Relaxed structures from a DFT study of the bcc W(110) / 7 H atoms per nm² / bcc W(110) junction

They can include metastable forms and reference structures, such as a clean host or a free molecule. Learned potentials proposed many of the starting structures, and made any amorphous part.

The stack (H4W79), relaxed in r2SCAN under constraints:
83
Lattice="7.7624 0 0 2.5875 7.3185 0 0 0 34" pbc="T T F"
W 3.881 0 6.5
W 1.294 0.915 6.5
W 6.469 1.83 6.5
W 3.881 2.744 6.5
W 1.294 3.659 6.5
W 6.469 4.574 6.5
W 3.881 5.489 6.5
W 9.056 6.404 6.5
W 0 0 8.741
W 5.175 0.915 8.741
W 2.587 1.83 8.741
W 7.762 2.744 8.741
W 5.175 3.659 8.741
W 2.587 4.574 8.741
W 7.762 5.489 8.741
W 5.175 6.404 8.741
W 3.882 -0.001 10.986
W 1.295 0.915 10.986
W 6.469 1.83 10.99
W 3.881 2.744 10.986
W 1.294 3.66 10.986
W 6.469 4.574 10.983
W 3.882 5.489 10.991
W 9.057 6.404 10.983
W 0.006 0.002 13.232
W 5.18 0.914 13.221
W 2.589 1.83 13.225
W 7.759 2.745 13.221
W 5.172 3.657 13.232
W 2.588 4.578 13.22
W 7.764 5.489 13.232
W 5.177 6.4 13.22
W 3.881 0.009 15.468
W 1.295 0.918 15.454
W 6.47 1.83 15.472
W 3.883 2.742 15.454
W 1.297 3.651 15.468
W 6.472 4.577 15.459
W 3.883 5.489 15.468
W 9.056 6.4 15.459
H 1.617 0.878 17.387
H 3.562 2.781 17.387
W 5.185 0.91 17.703
W 7.757 2.75 17.703
W 5.198 3.673 17.707
W 2.585 4.565 17.703
W 7.764 5.489 17.707
W 5.181 6.413 17.703
W 10.331 7.305 17.707
H 3.321 0.849 18.377
H 1.859 2.809 18.379
W 6.471 1.83 19.949
W 3.883 0.005 19.964
W 1.271 0.897 19.994
W 3.908 2.762 19.994
W 1.297 3.654 19.964
W 6.479 4.582 19.96
W 3.883 5.489 19.951
W 9.05 6.396 19.96
W 0.009 0.005 22.181
W 5.182 0.911 22.202
W 2.59 1.83 22.199
W 7.76 2.75 22.202
W 5.171 3.655 22.181
W 2.588 4.58 22.203
W 7.765 5.489 22.195
W 5.18 6.399 22.203
W 3.884 0.001 24.442
W 1.296 0.916 24.442
W 6.471 1.831 24.442
W 3.884 2.746 24.442
W 1.296 3.661 24.442
W 6.471 4.575 24.442
W 3.884 5.49 24.442
W 9.058 6.405 24.442
W 0.002 0.001 26.683
W 5.177 0.916 26.683
W 2.59 1.831 26.683
W 7.765 2.746 26.683
W 5.177 3.661 26.683
W 2.59 4.575 26.683
W 7.765 5.49 26.683
W 5.177 6.405 26.683

The stack (H4W79), relaxed in r2SCAN under constraints:
83
Lattice="7.7624 0 0 2.5875 7.3185 0 0 0 34" pbc="T T F"
W 3.881 0 6.5
W 1.294 0.915 6.5
W 6.469 1.83 6.5
W 3.881 2.744 6.5
W 1.294 3.659 6.5
W 6.469 4.574 6.5
W 3.881 5.489 6.5
W 9.056 6.404 6.5
W 0 0 8.741
W 5.175 0.915 8.741
W 2.587 1.83 8.741
W 7.762 2.744 8.741
W 5.175 3.659 8.741
W 2.587 4.574 8.741
W 7.762 5.489 8.741
W 5.175 6.404 8.741
W 3.881 -0.001 10.992
W 1.294 0.915 10.988
W 6.468 1.831 10.985
W 3.881 2.744 10.981
W 9.056 3.66 10.992
W 6.468 4.575 10.982
W 3.882 5.488 10.986
W 9.057 6.404 10.986
W 7.762 0.003 13.222
W 5.173 0.919 13.219
W 2.584 1.828 13.236
W 7.762 2.75 13.221
W 5.175 3.659 13.23
W 2.589 4.57 13.219
W 7.768 5.493 13.236
W 5.178 6.403 13.222
W 9.037 6.391 15.434
W 3.882 0.007 15.474
W 1.303 0.933 15.458
W 6.47 1.832 15.472
W 3.885 2.751 15.458
W 9.054 3.659 15.471
W 6.46 4.573 15.46
W 3.881 5.494 15.466
H 3.516 6.833 16.767
H 7.061 1.05 17.113
H 9.374 6.326 17.434
W 5.166 0.935 17.715
W 2.589 1.849 17.71
W 7.758 2.752 17.717
W 5.169 3.67 17.711
W 2.591 4.549 17.704
W 7.741 5.484 17.708
W 5.18 6.41 17.709
H 2.979 6.842 18.952
W 3.879 0.013 19.944
W 6.468 1.839 19.95
W 9.053 3.67 19.947
W 1.295 0.945 19.952
W 3.882 2.757 19.958
W 6.463 4.585 19.957
W 3.877 5.502 19.952
W 9.042 6.416 19.963
W 7.759 0.015 22.195
W 5.17 0.93 22.192
W 2.583 1.841 22.181
W 7.76 2.762 22.193
W 5.173 3.672 22.183
W 2.588 4.583 22.193
W 7.766 5.507 22.178
W 5.175 6.415 22.191
W 3.88 0.014 24.433
W 1.292 0.929 24.433
W 6.467 1.843 24.433
W 3.88 2.758 24.433
W 9.055 3.673 24.433
W 6.467 4.588 24.433
W 3.88 5.503 24.433
W 9.055 6.418 24.433
W 7.761 0.014 26.674
W 5.174 0.929 26.674
W 2.586 1.843 26.674
W 7.761 2.758 26.674
W 5.174 3.673 26.674
W 2.586 4.588 26.674
W 7.761 5.503 26.674
W 5.174 6.418 26.674

The stack (H4W79), relaxed in r2SCAN under constraints:
83
Lattice="7.7624 0 0 2.5875 7.3185 0 0 0 34" pbc="T T F"
W 3.881 0 6.5
W 1.294 0.915 6.5
W 6.469 1.83 6.5
W 3.881 2.744 6.5
W 1.294 3.659 6.5
W 6.469 4.574 6.5
W 3.881 5.489 6.5
W 9.056 6.404 6.5
W 0 0 8.741
W 5.175 0.915 8.741
W 2.587 1.83 8.741
W 7.762 2.744 8.741
W 5.175 3.659 8.741
W 2.587 4.574 8.741
W 7.762 5.489 8.741
W 5.175 6.404 8.741
W 1.294 0.915 10.988
W 6.469 1.83 10.991
W 3.881 2.744 10.986
W 9.056 3.66 10.985
W 6.469 4.574 10.983
W 3.883 5.488 10.991
W 9.056 6.405 10.982
W 6.47 7.317 10.986
W 0.004 0.001 13.231
W 5.177 0.912 13.219
W 2.588 1.829 13.224
W 7.758 2.745 13.221
W 5.17 3.654 13.236
W 2.587 4.578 13.219
W 7.764 5.489 13.231
W 5.176 6.398 13.222
W 3.878 0.007 15.473
W 1.295 0.895 15.461
W 6.467 1.825 15.473
W 3.892 2.746 15.452
W 1.297 3.66 15.46
W 6.475 4.575 15.462
W 3.887 5.491 15.47
W 9.055 6.404 15.456
H 1.695 2.299 16.729
H 3.588 2.772 17.454
W 5.185 0.908 17.701
W 7.776 2.742 17.708
W 5.197 3.673 17.709
W 2.591 4.605 17.707
W 7.772 5.488 17.706
W 5.184 6.409 17.698
W 2.588 7.3 17.705
H 3.291 0.811 18.328
H 1.741 2.357 18.688
W 6.476 1.832 19.946
W 3.891 5.493 19.948
W 3.89 0.007 19.952
W 1.289 0.9 19.965
W 3.912 2.767 19.988
W 1.309 3.666 19.961
W 6.487 4.582 19.956
W 9.059 6.405 19.96
W 0.011 0.009 22.18
W 5.186 0.916 22.198
W 2.597 1.835 22.195
W 7.768 2.752 22.194
W 5.177 3.661 22.177
W 2.593 4.586 22.199
W 7.77 5.497 22.188
W 5.183 6.406 22.194
W 3.889 0.008 24.436
W 1.301 0.922 24.436
W 6.476 1.837 24.436
W 3.889 2.752 24.436
W 1.301 3.667 24.436
W 6.476 4.582 24.436
W 3.889 5.496 24.436
W 9.064 6.411 24.436
W 0.008 0.008 26.677
W 5.183 0.922 26.677
W 2.595 1.837 26.677
W 7.77 2.752 26.677
W 5.183 3.667 26.677
W 2.595 4.582 26.677
W 7.77 5.497 26.677
W 5.183 6.411 26.677

The stack (H4W80), relaxed in r2SCAN under constraints:
84
Lattice="7.7624 0 0 2.5875 7.3185 0 0 0 34" pbc="T T F"
W 3.881 0 6.5
W 1.294 0.915 6.5
W 6.469 1.83 6.5
W 3.881 2.744 6.5
W 1.294 3.659 6.5
W 6.469 4.574 6.5
W 3.881 5.489 6.5
W 9.056 6.404 6.5
W 0 0 8.741
W 5.175 0.915 8.741
W 2.587 1.83 8.741
W 7.762 2.744 8.741
W 5.175 3.659 8.741
W 2.587 4.574 8.741
W 7.762 5.489 8.741
W 5.175 6.404 8.741
W 3.882 0 10.986
W 1.29 0.912 10.983
W 6.47 1.831 10.988
W 3.882 2.745 10.985
W 9.056 3.661 10.987
W 6.471 4.576 10.986
W 3.88 5.487 10.988
W 9.056 6.403 10.99
W 5.183 0.91 13.219
W 2.579 1.824 13.205
W 7.767 2.747 13.228
W 5.185 3.664 13.221
W 2.584 4.577 13.233
W 7.764 5.49 13.231
W 5.174 6.402 13.22
W 10.347 7.314 13.23
W 3.899 2.733 15.37
W 6.487 7.272 15.432
W 1.266 0.884 15.48
W 6.517 1.817 15.468
W 9.007 3.715 15.484
W 6.471 4.584 15.5
W 3.873 5.531 15.475
W 9.051 6.41 15.514
H 2.263 2.306 16.12
H 5.168 2.293 16.644
H 3.848 4.082 16.645
H 3.535 0.504 17.159
W 0.005 0.016 17.787
W 5.222 0.886 17.844
W 7.755 2.758 17.803
W 2.536 4.623 17.836
W 7.754 5.489 17.794
W 5.147 6.39 17.811
W 2.541 1.874 17.907
W 5.197 3.695 17.872
W 3.876 0.007 20.081
W 1.283 0.925 20.073
W 6.47 1.841 20.071
W 3.879 2.759 20.083
W 9.04 3.68 20.077
W 6.471 4.592 20.072
W 3.871 5.504 20.071
W 9.051 6.416 20.061
W 7.755 0.012 22.31
W 5.171 0.928 22.309
W 2.581 1.844 22.311
W 7.757 2.757 22.309
W 5.171 3.673 22.311
W 2.581 4.588 22.309
W 7.758 5.504 22.311
W 5.168 6.417 22.309
W 3.876 0.014 24.556
W 1.288 0.929 24.556
W 6.463 1.844 24.556
W 3.876 2.759 24.556
W 9.05 3.674 24.556
W 6.463 4.588 24.556
W 3.876 5.503 24.556
W 9.05 6.418 24.556
W 7.757 0.014 26.796
W 5.169 0.929 26.796
W 2.582 1.844 26.796
W 7.757 2.759 26.796
W 5.169 3.674 26.796
W 2.582 4.588 26.796
W 7.757 5.503 26.796
W 5.169 6.418 26.796

The stack (H4W80), relaxed in r2SCAN under constraints:
84
Lattice="7.7624 0 0 2.5875 7.3185 0 0 0 34" pbc="T T F"
W 3.881 0 6.5
W 1.294 0.915 6.5
W 6.469 1.83 6.5
W 3.881 2.744 6.5
W 1.294 3.659 6.5
W 6.469 4.574 6.5
W 3.881 5.489 6.5
W 9.056 6.404 6.5
W 0 0 8.741
W 5.175 0.915 8.741
W 2.587 1.83 8.741
W 7.762 2.744 8.741
W 5.175 3.659 8.741
W 2.587 4.574 8.741
W 7.762 5.489 8.741
W 5.175 6.404 8.741
W 3.885 0.001 10.982
W 1.286 0.918 10.978
W 6.474 1.828 10.991
W 3.884 2.748 10.982
W 9.049 3.662 10.99
W 6.48 4.568 10.982
W 3.876 5.489 10.981
W 9.053 6.403 10.99
W 5.204 0.89 13.227
W 2.568 1.892 13.195
W 5.221 3.628 13.206
W 2.555 4.599 13.23
W 5.203 6.362 13.154
W 7.757 2.751 13.261
W 7.771 5.482 13.259
W 10.31 7.31 13.254
H 1.646 0.436 13.893
H 3.86 1.375 14.41
H 3.916 4.151 14.414
H 5.484 5.93 14.94
W 1.26 0.963 15.627
W 6.473 1.826 15.555
W 3.882 2.758 15.637
W 9.043 3.666 15.554
W 6.506 4.524 15.576
W 3.81 5.533 15.638
W 9.045 6.409 15.553
W 6.504 7.309 15.628
W 7.747 0.011 17.835
W 5.174 0.926 17.831
W 2.579 1.84 17.841
W 7.755 2.752 17.826
W 5.174 3.672 17.831
W 2.569 4.583 17.832
W 7.757 5.496 17.823
W 5.167 6.413 17.851
W 3.877 0.009 20.076
W 1.285 0.924 20.075
W 6.462 1.84 20.072
W 3.875 2.755 20.075
W 9.047 3.667 20.072
W 6.464 4.583 20.073
W 3.871 5.497 20.075
W 9.047 6.412 20.071
W 7.755 0.01 22.313
W 5.168 0.924 22.312
W 2.581 1.839 22.313
W 7.755 2.754 22.313
W 5.168 3.669 22.313
W 2.58 4.584 22.312
W 7.755 5.498 22.313
W 5.168 6.413 22.312
W 3.874 0.01 24.557
W 1.286 0.925 24.557
W 6.461 1.84 24.557
W 3.874 2.755 24.557
W 9.049 3.67 24.557
W 6.461 4.584 24.557
W 3.874 5.499 24.557
W 9.049 6.414 24.557
W 7.755 0.01 26.798
W 5.168 0.925 26.798
W 2.58 1.84 26.798
W 7.755 2.755 26.798
W 5.168 3.67 26.798
W 2.58 4.584 26.798
W 7.755 5.499 26.798
W 5.168 6.414 26.798

The stack (H4W80), relaxed in r2SCAN under constraints:
84
Lattice="7.7624 0 0 2.5875 7.3185 0 0 0 34" pbc="T T F"
W 3.881 0 6.5
W 1.294 0.915 6.5
W 6.469 1.83 6.5
W 3.881 2.744 6.5
W 1.294 3.659 6.5
W 6.469 4.574 6.5
W 3.881 5.489 6.5
W 9.056 6.404 6.5
W 0 0 8.741
W 5.175 0.915 8.741
W 2.587 1.83 8.741
W 7.762 2.744 8.741
W 5.175 3.659 8.741
W 2.587 4.574 8.741
W 7.762 5.489 8.741
W 5.175 6.404 8.741
W 1.294 0.915 10.99
W 6.467 1.828 10.986
W 3.879 2.743 10.986
W 1.295 3.658 10.985
W 6.468 4.574 10.985
W 3.884 5.49 10.987
W 9.058 6.406 10.985
W 6.468 7.317 10.988
W 5.166 0.916 13.224
W 2.592 1.822 13.229
W 7.76 2.737 13.215
W 5.172 3.655 13.22
W 2.596 4.577 13.212
W 7.77 5.492 13.22
W 5.177 6.411 13.231
W 2.593 7.314 13.231
W 6.473 1.78 15.45
W 1.323 3.578 15.417
W 6.459 4.606 15.398
W 3.873 0.034 15.503
W 1.288 0.91 15.505
W 3.883 2.743 15.495
W 3.914 5.516 15.481
W 9.017 6.457 15.479
H 2.252 5.03 16.095
H 7.893 4.224 16.643
H 6.361 3.143 16.654
H 6.107 5.097 17.183
W 7.738 0.034 17.79
W 5.154 0.946 17.796
W 2.575 1.86 17.782
W 7.788 2.73 17.836
W 5.12 6.491 17.812
W 5.08 3.675 17.857
W 2.586 4.595 17.859
W 7.769 5.598 17.876
W 3.858 0.042 20.061
W 1.274 0.953 20.055
W 6.446 1.864 20.06
W 3.854 2.771 20.074
W 9.036 3.695 20.073
W 6.449 4.608 20.08
W 3.861 5.531 20.071
W 9.046 6.449 20.076
W 7.745 0.039 22.304
W 5.155 0.951 22.304
W 2.566 1.865 22.304
W 7.742 2.78 22.304
W 5.154 3.695 22.305
W 2.569 4.611 22.307
W 7.743 5.527 22.306
W 5.156 6.442 22.303
W 3.861 0.038 24.55
W 1.274 0.952 24.55
W 6.449 1.867 24.55
W 3.861 2.782 24.55
W 9.036 3.697 24.55
W 6.449 4.612 24.55
W 3.861 5.526 24.55
W 9.036 6.441 24.55
W 7.743 0.038 26.791
W 5.155 0.952 26.791
W 2.568 1.867 26.791
W 7.743 2.782 26.791
W 5.155 3.697 26.791
W 2.568 4.612 26.791
W 7.743 5.526 26.791
W 5.155 6.441 26.791

The stack (H4W80), relaxed in r2SCAN under constraints:
84
Lattice="7.7624 0 0 2.5875 7.3185 0 0 0 34" pbc="T T F"
W 3.881 0 6.5
W 1.294 0.915 6.5
W 6.469 1.83 6.5
W 3.881 2.744 6.5
W 1.294 3.659 6.5
W 6.469 4.574 6.5
W 3.881 5.489 6.5
W 9.056 6.404 6.5
W 0 0 8.741
W 5.175 0.915 8.741
W 2.587 1.83 8.741
W 7.762 2.744 8.741
W 5.175 3.659 8.741
W 2.587 4.574 8.741
W 7.762 5.489 8.741
W 5.175 6.404 8.741
W 3.882 -0.001 10.985
W 1.293 0.915 10.986
W 6.471 1.831 10.987
W 3.882 2.745 10.986
W 1.293 3.659 10.989
W 6.471 4.574 10.987
W 3.878 5.488 10.985
W 9.054 6.403 10.987
W 5.18 0.917 13.221
W 2.588 1.834 13.217
W 7.762 2.747 13.232
W 5.181 3.663 13.224
W 2.582 4.575 13.231
W 7.766 5.484 13.232
W 5.17 6.397 13.213
W 10.345 7.316 13.222
W 1.271 0.935 15.426
W 3.882 2.794 15.446
W 6.467 7.289 15.389
W 6.472 1.83 15.488
W 9.05 3.664 15.499
W 6.474 4.551 15.485
W 3.875 5.483 15.473
W 9.071 6.398 15.489
H 3.889 1.389 16.622
H 1.64 0.447 17.155
H 6.805 6.836 17.172
W 5.25 0.931 17.827
W 2.566 1.956 17.796
W 7.75 2.747 17.776
W 5.185 3.656 17.775
W 2.597 4.585 17.769
W 7.804 5.435 17.795
W 5.151 6.273 17.777
W 10.302 7.305 17.788
H 2.62 0.465 18.915
W 1.298 3.662 20.048
W 6.476 4.565 20.049
W 1.258 0.926 20.096
W 6.474 1.839 20.062
W 3.894 2.76 20.061
W 3.876 5.477 20.063
W 9.068 6.395 20.058
W 6.516 7.304 20.103
W 5.186 0.916 22.309
W 2.595 1.83 22.303
W 7.769 2.746 22.3
W 5.183 3.659 22.301
W 2.592 4.572 22.301
W 7.771 5.484 22.301
W 5.181 6.4 22.304
W 2.589 7.315 22.309
W 1.301 0.913 24.548
W 6.476 1.828 24.548
W 3.888 2.743 24.548
W 1.301 3.658 24.548
W 6.476 4.573 24.548
W 3.888 5.487 24.548
W 9.063 6.402 24.548
W 6.476 7.317 24.548
W 5.182 0.913 26.789
W 2.595 1.828 26.789
W 7.769 2.743 26.789
W 5.182 3.658 26.789
W 2.595 4.573 26.789
W 7.769 5.487 26.789
W 5.182 6.402 26.789
W 2.595 7.317 26.789

The stack (H4W80), relaxed in r2SCAN under constraints:
84
Lattice="7.7624 0 0 2.5875 7.3185 0 0 0 34" pbc="T T F"
W 3.881 0 6.5
W 1.294 0.915 6.5
W 6.469 1.83 6.5
W 3.881 2.744 6.5
W 1.294 3.659 6.5
W 6.469 4.574 6.5
W 3.881 5.489 6.5
W 9.056 6.404 6.5
W 0 0 8.741
W 5.175 0.915 8.741
W 2.587 1.83 8.741
W 7.762 2.744 8.741
W 5.175 3.659 8.741
W 2.587 4.574 8.741
W 7.762 5.489 8.741
W 5.175 6.404 8.741
W 3.876 -0.001 10.978
W 1.29 0.918 10.986
W 6.472 1.833 10.983
W 3.878 2.748 10.984
W 1.296 3.657 10.996
W 6.47 4.576 10.985
W 3.876 5.487 10.989
W 9.066 6.398 10.978
W 0.012 0.001 13.238
W 5.207 0.885 13.152
W 2.535 1.826 13.248
W 5.198 3.702 13.237
W 7.806 5.452 13.204
W 5.141 6.423 13.213
W 7.755 2.739 13.255
W 2.592 4.575 13.252
H 4.22 2.273 13.874
H 6.5 5.983 14.402
H 5.474 0.45 14.925
W 1.266 0.93 15.54
W 9.046 3.657 15.538
W 3.873 5.497 15.54
W 9.136 6.349 15.517
W 3.756 0.063 15.589
W 6.488 1.881 15.561
W 3.855 2.799 15.609
W 6.473 4.537 15.575
H 7.76 6.864 16.679
W 7.755 0.013 17.815
W 2.562 1.847 17.82
W 7.755 2.75 17.817
W 5.16 3.682 17.827
W 2.578 4.584 17.809
W 7.751 5.458 17.848
W 5.143 6.415 17.825
W 5.164 0.975 17.866
W 3.864 0.012 20.068
W 1.279 0.928 20.065
W 6.46 1.846 20.074
W 3.863 2.76 20.067
W 9.044 3.671 20.064
W 6.453 4.585 20.073
W 3.864 5.5 20.066
W 9.044 6.417 20.066
W 7.749 0.013 22.307
W 5.16 0.928 22.306
W 2.573 1.843 22.306
W 7.75 2.758 22.307
W 5.159 3.673 22.309
W 2.573 4.588 22.305
W 7.749 5.503 22.306
W 5.16 6.418 22.306
W 3.867 0.015 24.551
W 1.279 0.93 24.551
W 6.454 1.845 24.551
W 3.867 2.76 24.551
W 9.042 3.675 24.551
W 6.454 4.59 24.551
W 3.867 5.504 24.551
W 9.042 6.419 24.551
W 7.748 0.015 26.792
W 5.16 0.93 26.792
W 2.573 1.845 26.792
W 7.748 2.76 26.792
W 5.16 3.675 26.792
W 2.573 4.59 26.792
W 7.748 5.504 26.792
W 5.16 6.419 26.792

The stack (H4W80), relaxed in r2SCAN under constraints:
84
Lattice="7.7624 0 0 2.5875 7.3185 0 0 0 34" pbc="T T F"
W 3.881 0 6.5
W 1.294 0.915 6.5
W 6.469 1.83 6.5
W 3.881 2.744 6.5
W 1.294 3.659 6.5
W 6.469 4.574 6.5
W 3.881 5.489 6.5
W 9.056 6.404 6.5
W 0 0 8.741
W 5.175 0.915 8.741
W 2.587 1.83 8.741
W 7.762 2.744 8.741
W 5.175 3.659 8.741
W 2.587 4.574 8.741
W 7.762 5.489 8.741
W 5.175 6.404 8.741
W 1.293 0.914 10.988
W 6.468 1.827 10.986
W 3.881 2.744 10.985
W 1.295 3.658 10.986
W 6.47 4.575 10.986
W 3.884 5.49 10.987
W 9.057 6.405 10.987
W 6.468 7.316 10.988
W 5.168 0.912 13.222
W 2.591 1.82 13.22
W 7.76 2.739 13.216
W 5.178 3.659 13.219
W 2.594 4.579 13.213
W 7.768 5.49 13.23
W 5.177 6.409 13.233
W 2.593 7.311 13.23
W 6.485 1.777 15.438
W 3.876 2.755 15.433
W 1.314 3.58 15.419
W 3.873 0.014 15.502
W 1.291 0.907 15.503
W 6.441 4.625 15.455
W 3.922 5.518 15.494
W 9.02 6.453 15.482
H 2.254 5.022 16.094
H 7.868 4.211 16.642
H 6.343 3.148 16.652
H 4.195 2.337 17.201
W 7.75 0.026 17.793
W 5.191 0.906 17.812
W 2.526 1.841 17.8
W 7.77 2.734 17.839
W 5.158 6.451 17.791
W 5.135 3.778 17.875
W 2.573 4.604 17.861
W 7.726 5.582 17.856
W 3.855 0.048 20.064
W 1.271 0.951 20.061
W 6.443 1.87 20.065
W 3.855 2.781 20.082
W 9.033 3.7 20.076
W 6.451 4.62 20.078
W 3.857 5.539 20.074
W 9.043 6.447 20.073
W 7.742 0.044 22.306
W 5.154 0.956 22.307
W 2.564 1.871 22.307
W 7.74 2.785 22.308
W 5.153 3.702 22.308
W 2.567 4.616 22.309
W 7.743 5.533 22.309
W 5.155 6.447 22.306
W 3.859 0.043 24.553
W 1.272 0.958 24.553
W 6.447 1.873 24.553
W 3.859 2.788 24.553
W 9.034 3.703 24.553
W 6.447 4.617 24.553
W 3.859 5.532 24.553
W 9.034 6.447 24.553
W 7.741 0.043 26.794
W 5.153 0.958 26.794
W 2.566 1.873 26.794
W 7.741 2.788 26.794
W 5.153 3.703 26.794
W 2.566 4.617 26.794
W 7.741 5.532 26.794
W 5.153 6.447 26.794

The stack (H4W80), relaxed in r2SCAN under constraints:
84
Lattice="7.7624 0 0 2.5875 7.3185 0 0 0 34" pbc="T T F"
W 3.881 0 6.5
W 1.294 0.915 6.5
W 6.469 1.83 6.5
W 3.881 2.744 6.5
W 1.294 3.659 6.5
W 6.469 4.574 6.5
W 3.881 5.489 6.5
W 9.056 6.404 6.5
W 0 0 8.741
W 5.175 0.915 8.741
W 2.587 1.83 8.741
W 7.762 2.744 8.741
W 5.175 3.659 8.741
W 2.587 4.574 8.741
W 7.762 5.489 8.741
W 5.175 6.404 8.741
W 3.884 0.001 10.986
W 1.293 0.916 10.988
W 6.472 1.832 10.988
W 3.885 2.747 10.983
W 9.053 3.66 10.989
W 6.472 4.571 10.99
W 3.878 5.486 10.981
W 9.056 6.404 10.986
W 7.751 -0.001 13.23
W 5.195 0.925 13.219
W 2.592 1.87 13.206
W 7.76 2.746 13.247
W 5.18 3.648 13.233
W 2.573 4.576 13.221
W 7.77 5.487 13.238
W 5.174 6.362 13.184
H 2.567 0.439 14.395
W 3.838 5.4 15.441
W 4.031 0.019 15.481
W 1.2 0.992 15.513
W 6.459 1.843 15.52
W 3.88 2.767 15.511
W 1.3 3.677 15.516
W 6.497 4.531 15.492
W 9.057 6.405 15.509
H 5.51 5.938 16.088
H 2.69 0.569 16.637
H 3.749 6.786 16.659
W 5.167 0.951 17.812
W 2.569 1.923 17.847
W 7.745 2.783 17.79
W 5.163 3.67 17.795
W 2.571 4.606 17.804
W 7.768 5.51 17.793
W 7.687 0.057 17.855
W 5.176 6.417 17.887
W 6.455 4.607 20.049
W 3.871 0.039 20.068
W 1.277 0.954 20.065
W 6.452 1.872 20.058
W 3.872 2.786 20.065
W 9.037 3.699 20.054
W 3.86 5.522 20.065
W 9.033 6.435 20.068
W 7.746 0.037 22.299
W 5.161 0.953 22.301
W 2.572 1.867 22.298
W 7.747 2.781 22.295
W 5.161 3.697 22.298
W 2.57 4.609 22.3
W 7.745 5.524 22.298
W 5.16 6.439 22.299
W 3.865 0.037 24.544
W 1.278 0.952 24.544
W 6.453 1.867 24.544
W 3.865 2.782 24.544
W 9.04 3.696 24.544
W 6.453 4.611 24.544
W 3.865 5.526 24.544
W 9.04 6.441 24.544
W 7.747 0.037 26.785
W 5.159 0.952 26.785
W 2.572 1.867 26.785
W 7.747 2.782 26.785
W 5.159 3.696 26.785
W 2.572 4.611 26.785
W 7.747 5.526 26.785
W 5.159 6.441 26.785

The stack (H4W80), relaxed in r2SCAN under constraints:
84
Lattice="7.7624 0 0 2.5875 7.3185 0 0 0 34" pbc="T T F"
W 3.881 0 6.5
W 1.294 0.915 6.5
W 6.469 1.83 6.5
W 3.881 2.744 6.5
W 1.294 3.659 6.5
W 6.469 4.574 6.5
W 3.881 5.489 6.5
W 9.056 6.404 6.5
W 0 0 8.741
W 5.175 0.915 8.741
W 2.587 1.83 8.741
W 7.762 2.744 8.741
W 5.175 3.659 8.741
W 2.587 4.574 8.741
W 7.762 5.489 8.741
W 5.175 6.404 8.741
W 1.292 0.914 10.989
W 6.468 1.827 10.985
W 3.881 2.744 10.985
W 1.294 3.658 10.986
W 6.47 4.575 10.987
W 3.884 5.49 10.987
W 9.057 6.404 10.987
W 6.468 7.316 10.988
W 5.169 0.911 13.222
W 2.592 1.818 13.218
W 7.76 2.738 13.218
W 5.18 3.659 13.217
W 2.595 4.578 13.211
W 7.768 5.491 13.23
W 5.178 6.407 13.234
W 2.591 7.312 13.232
W 3.901 2.717 15.428
W 1.312 3.577 15.403
W 3.872 0.018 15.511
W 1.289 0.908 15.505
W 6.473 1.781 15.452
W 6.443 4.629 15.457
W 3.919 5.522 15.484
W 9.02 6.457 15.486
H 2.254 5.016 16.099
H 7.888 4.235 16.636
H 6.366 3.153 16.656
H 3.505 3.275 17.148
W 7.738 0.046 17.796
W 5.159 0.948 17.797
W 2.549 1.821 17.797
W 7.784 2.749 17.84
W 5.144 6.442 17.792
W 5.145 3.738 17.867
W 2.537 4.658 17.902
W 7.712 5.598 17.859
W 3.851 0.051 20.064
W 1.268 0.955 20.063
W 6.439 1.873 20.063
W 3.852 2.782 20.083
W 9.028 3.703 20.083
W 6.445 4.621 20.079
W 3.855 5.541 20.077
W 9.032 6.462 20.078
W 7.737 0.048 22.308
W 5.147 0.962 22.308
W 2.559 1.874 22.31
W 7.735 2.789 22.311
W 5.149 3.706 22.31
W 2.561 4.622 22.313
W 7.737 5.537 22.311
W 5.151 6.451 22.309
W 3.854 0.048 24.556
W 1.266 0.963 24.556
W 6.441 1.878 24.556
W 3.854 2.793 24.556
W 9.029 3.707 24.556
W 6.441 4.622 24.556
W 3.854 5.537 24.556
W 9.029 6.452 24.556
W 7.735 0.048 26.797
W 5.148 0.963 26.797
W 2.56 1.878 26.797
W 7.735 2.793 26.797
W 5.148 3.707 26.797
W 2.56 4.622 26.797
W 7.735 5.537 26.797
W 5.148 6.452 26.797
